Relaxed crystal structures

Ba3NbVO8 (R3m), relaxed in r2SCAN:
{"group": "R3m", "cell": {"a": 5.934, "c": 21.342}, "sites": [["Ba", "3a", 0, 0, 0], ["Ba", "3a", 0, 0, 0.2005], ["Ba", "3a", 0, 0, 0.796], ["V", "3a", 0, 0, 0.405], ["Nb", "3a", 0, 0, 0.5919], ["O", "3a", 0, 0, 0.3249], ["O", "3a", 0, 0, 0.6775], ["O", "9b", 0.1697, 0.8303, 0.5635], ["O", "9b", 0.8425, 0.1575, 0.4324]]}

Ba6V2W2O17 (R-3m), relaxed in r2SCAN:
{"group": "R-3m", "cell": {"a": 5.756, "c": 42.391}, "sites": [["Ba", "3a", 0, 0, 0], ["Ba", "3b", 0, 0, 0.5], ["Ba", "6c", 0, 0, 0.397], ["Ba", "6c", 0, 0, 0.1055], ["V", "6c", 0, 0, 0.7046], ["W", "6c", 0, 0, 0.8036], ["O", "6c", 0, 0, 0.6646], ["O", "18h", 0.8288, 0.1712, 0.0515], ["O", "18h", 0.5087, 0.4913, 0.1154], ["O", "9d", 0.5, 0, 0.5]]}

Ba11Ta4V4O31 (R-3m), relaxed in r2SCAN:
{"group": "R-3m", "cell": {"a": 5.797, "c": 78.302}, "sites": [["Ba", "3a", 0, 0, 0], ["Ba", "6c", 0, 0, 0.3655], ["Ba", "6c", 0, 0, 0.7323], ["Ba", "6c", 0, 0, 0.4197], ["Ba", "6c", 0, 0, 0.788], ["Ba", "6c", 0, 0, 0.1562], ["Ta", "6c", 0, 0, 0.6823], ["Ta", "6c", 0, 0, 0.0474], ["V", "6c", 0, 0, 0.101], ["V", "6c", 0, 0, 0.4748], ["O", "9e", 0.5, 0, 0], ["O", "18h", 0.8311, 0.1689, 0.0289], ["O", "18h", 0.1631, 0.8369, 0.0585], ["O", "18h", 0.8387, 0.1613, 0.0937], ["O", "18h", 0.4944, 0.5056, 0.1488], ["O", "6c", 0, 0, 0.1227], ["O", "6c", 0, 0, 0.4532]]}

Ba6V2W2O17 (P63/mmc), relaxed in r2SCAN:
{"group": "P6_3/mmc", "cell": {"a": 5.824, "c": 28.4}, "sites": [["Ba", "2a", 0, 0, 0], ["Ba", "2d", "1/3", "2/3", 0.75], ["Ba", "4f", "1/3", "2/3", 0.9061], ["Ba", "4e", 0, 0, 0.1582], ["V", "4f", "1/3", "2/3", 0.057], ["W", "4f", "1/3", "2/3", 0.199], ["O", "4f", "1/3", "2/3", 0.9972], ["O", "12k", 0.1723, 0.3446, 0.0767], ["O", "12k", 0.4942, 0.9884, 0.1701], ["O", "6h", 0.1878, 0.3756, 0.25]]}

Ba8Ta3V3O23 (R3m), relaxed in r2SCAN:
{"group": "R3m", "cell": {"a": 5.771, "c": 56.67}, "sites": [["Ba", "3a", 0, 0, 0], ["Ba", "3a", 0, 0, 0.7114], ["Ba", "3a", 0, 0, 0.2911], ["Ba", "3a", 0, 0, 0.424], ["Ba", "3a", 0, 0, 0.5798], ["Ba", "3a", 0, 0, 0.7864], ["Ba", "3a", 0, 0, 0.2155], ["Ba", "3a", 0, 0, 0.5015], ["Ta", "3a", 0, 0, 0.3556], ["Ta", "3a", 0, 0, 0.6451], ["Ta", "3a", 0, 0, 0.0661], ["V", "3a", 0, 0, 0.9345], ["V", "3a", 0, 0, 0.1402], ["V", "3a", 0, 0, 0.8633], ["O", "9b", 0.4993, 0.5007, 0.0006], ["O", "9b", 0.1685, 0.8315, 0.0407], ["O", "9b", 0.8309, 0.1691, 0.9605], ["O", "9b", 0.8364, 0.1636, 0.0816], ["O", "9b", 0.1535, 0.8465, 0.9215], ["O", "9b", 0.1617, 0.8383, 0.1302], ["O", "9b", 0.838, 0.162, 0.8735], ["O", "3a", 0, 0, 0.1703], ["O", "3a", 0, 0, 0.8335]]}

Ba3TaVO8 (P-3), relaxed in r2SCAN:
{"group": "P-3", "cell": {"a": 5.828, "c": 41.462}, "sites": [["Ba", "1a", 0, 0, 0], ["Ba", "2d", "1/3", "2/3", 0.0472], ["Ba", "2c", 0, 0, 0.0995], ["Ba", "2d", "1/3", "2/3", 0.8387], ["Ba", "2d", "1/3", "2/3", 0.2247], ["Ba", "2d", "1/3", "2/3", 0.7367], ["Ba", "2d", "1/3", "2/3", 0.3292], ["Ba", "2c", 0, 0, 0.3949], ["Ba", "2d", "1/3", "2/3", 0.4342], ["Ba", "1b", 0, 0, 0.5], ["Ta", "2d", "1/3", "2/3", 0.9301], ["Ta", "2d", "1/3", "2/3", 0.1311], ["Ta", "2c", 0, 0, 0.1902], ["V", "2c", 0, 0, 0.2909], ["V", "2d", "1/3", "2/3", 0.6328], ["V", "2d", "1/3", "2/3", 0.538], ["O", "6g", 0.8346, 0.1828, 0.0457], ["O", "6g", 0.4928, 0.5006, 0.1005], ["O", "6g", 0.1665, 0.337, 0.1554], ["O", "6g", 0.3255, 0.1657, 0.2109], ["O", "6g", 0.1598, 0.3216, 0.2772], ["O", "6g", 0.5068, 0.4945, 0.3809], ["O", "6g", 0.827, 0.1728, 0.4482], ["O", "2c", 0, 0, 0.3318], ["O", "2d", "1/3", "2/3", 0.6737], ["O", "2d", "1/3", "2/3", 0.4971]]}

Ba3TaVO8 (R3m), relaxed in r2SCAN:
{"group": "R3m", "cell": {"a": 5.942, "c": 21.338}, "sites": [["Ba", "3a", 0, 0, 0], ["Ba", "3a", 0, 0, 0.2002], ["Ba", "3a", 0, 0, 0.7961], ["V", "3a", 0, 0, 0.4049], ["Ta", "3a", 0, 0, 0.5918], ["O", "3a", 0, 0, 0.3248], ["O", "3a", 0, 0, 0.6777], ["O", "9b", 0.1698, 0.8302, 0.5634], ["O", "9b", 0.8427, 0.1573, 0.4323]]}

Ba6V2W2O17 (R3m), relaxed in r2SCAN:
{"group": "R3m", "cell": {"a": 5.783, "c": 42.503}, "sites": [["Ba", "3a", 0, 0, 0], ["Ba", "3a", 0, 0, 0.4962], ["Ba", "3a", 0, 0, 0.3977], ["Ba", "3a", 0, 0, 0.5945], ["Ba", "3a", 0, 0, 0.1085], ["Ba", "3a", 0, 0, 0.8825], ["V", "3a", 0, 0, 0.6994], ["W", "3a", 0, 0, 0.2922], ["W", "3a", 0, 0, 0.8013], ["V", "3a", 0, 0, 0.1958], ["O", "3a", 0, 0, 0.6586], ["O", "3a", 0, 0, 0.3338], ["O", "9b", 0.8271, 0.1729, 0.0463], ["O", "9b", 0.1656, 0.8344, 0.945], ["O", "9b", 0.509, 0.491, 0.1119], ["O", "9b", 0.486, 0.514, 0.8813], ["O", "9b", 0.4959, 0.5041, 0.4967]]}

Ba6V2W2O17 (R-3m), relaxed in r2SCAN:
{"group": "R-3m", "cell": {"a": 5.83, "c": 84.911}, "sites": [["Ba", "6c", 0, 0, 0.679], ["Ba", "6c", 0, 0, 0.3746], ["Ba", "6c", 0, 0, 0.7388], ["Ba", "6c", 0, 0, 0.4267], ["Ba", "6c", 0, 0, 0.7914], ["Ba", "6c", 0, 0, 0.1569], ["W", "6c", 0, 0, 0.0241], ["W", "6c", 0, 0, 0.0583], ["V", "6c", 0, 0, 0.106], ["V", "6c", 0, 0, 0.477], ["O", "18h", 0.1612, 0.8388, 0.0146], ["O", "18h", 0.8544, 0.1456, 0.0413], ["O", "18h", 0.1606, 0.8394, 0.068], ["O", "18h", 0.8393, 0.1607, 0.0993], ["O", "18h", 0.4939, 0.5061, 0.1503], ["O", "6c", 0, 0, 0.126], ["O", "6c", 0, 0, 0.457]]}
